Relaxed surfaces of YMnB2 (Pnma)

Miller indices refer to the conventional cell with roughly a = 5.8 Å, b = 5.2 Å, c = 6.2 Å. A slab's termination, or an adsorbate's site, needn't be the most stable one. Unless it was free, the lattice is the bulk crystal's, which may come from another functional.

A (101) slab (48 B, 24 Mn and 24 Y atoms), relaxed in r2SCAN with the first 32 atoms held:
96
Lattice="5.2592 0 0 0 17.4455 0 0 0 27.2307" pbc="T T F"
Mn 1.315 0.257 11.995
Mn 1.315 8.98 11.995
Y 1.315 3.222 12.097
Y 1.315 11.945 12.097
Y 3.944 7.444 12.249
Y 3.944 16.167 12.249
B 3.068 5.063 12.902
B 4.82 5.063 12.902
B 3.068 13.786 12.902
B 4.82 13.786 12.902
B 3.072 1.025 13.228
B 4.816 1.025 13.228
B 3.072 9.748 13.228
B 4.816 9.748 13.228
Mn 3.944 3.101 13.649
Mn 3.944 11.823 13.649
Mn 1.315 6.355 13.682
Mn 1.315 15.078 13.682
B 0.439 8.403 14.015
B 2.191 8.403 14.015
B 0.439 17.126 14.015
B 2.191 17.126 14.015
B 0.443 4.394 14.309
B 2.187 4.394 14.309
B 0.443 13.117 14.309
B 2.187 13.117 14.309
Y 1.315 2.009 15.042
Y 1.315 10.731 15.042
Y 3.944 6.285 15.134
Y 3.944 15.008 15.134
Mn 3.944 0.568 15.235
Mn 3.944 9.291 15.235
Y 1.315 7.539 7.677
Y 1.315 16.262 7.677
Y 3.944 2.793 7.752
Mn 1.315 4.394 7.775
Y 3.944 11.516 7.752
Mn 1.315 13.117 7.775
B 3.108 0.411 8.647
B 4.781 0.411 8.647
B 3.108 9.134 8.647
B 4.781 9.134 8.647
B 3.094 5.049 8.872
B 4.795 5.049 8.872
B 3.094 13.772 8.872
B 4.795 13.772 8.872
Mn 1.315 1.681 9.052
Mn 1.315 10.404 9.052
Mn 3.944 7.117 9.316
Mn 3.944 15.84 9.316
B 0.415 3.696 9.658
B 2.215 3.696 9.658
B 0.415 12.419 9.658
B 2.215 12.419 9.658
B 0.457 8.451 9.94
B 2.173 8.451 9.94
B 0.457 17.173 9.94
B 2.173 17.173 9.94
Y 1.315 6.032 10.636
Y 1.315 14.754 10.636
Y 3.944 1.612 10.789
Y 3.944 10.335 10.789
Mn 3.944 4.572 10.885
Mn 3.944 13.295 10.885
Mn 1.315 4.99 16.348
Mn 1.315 13.713 16.348
Y 1.315 7.926 16.445
Y 1.315 16.649 16.445
Y 3.944 3.458 16.631
Y 3.944 12.18 16.631
B 3.078 1.067 17.266
B 4.811 1.067 17.266
B 3.078 9.79 17.266
B 4.811 9.79 17.266
B 3.052 5.746 17.595
B 4.837 5.746 17.595
B 3.052 14.469 17.595
B 4.837 14.469 17.595
Mn 1.315 2.324 18.006
Mn 1.315 11.047 18.006
Mn 3.944 7.848 18.144
Mn 3.944 16.571 18.144
B 0.454 4.354 18.415
B 2.176 4.354 18.415
B 0.454 13.077 18.415
B 2.176 13.077 18.415
B 0.474 0.385 18.597
B 2.156 0.385 18.597
B 0.474 9.108 18.597
B 2.156 9.108 18.597
Y 3.944 2.096 19.544
Mn 3.944 5.181 19.546
Y 1.315 6.703 19.494
Y 3.944 10.819 19.544
Mn 3.944 13.904 19.546
Y 1.315 15.426 19.494
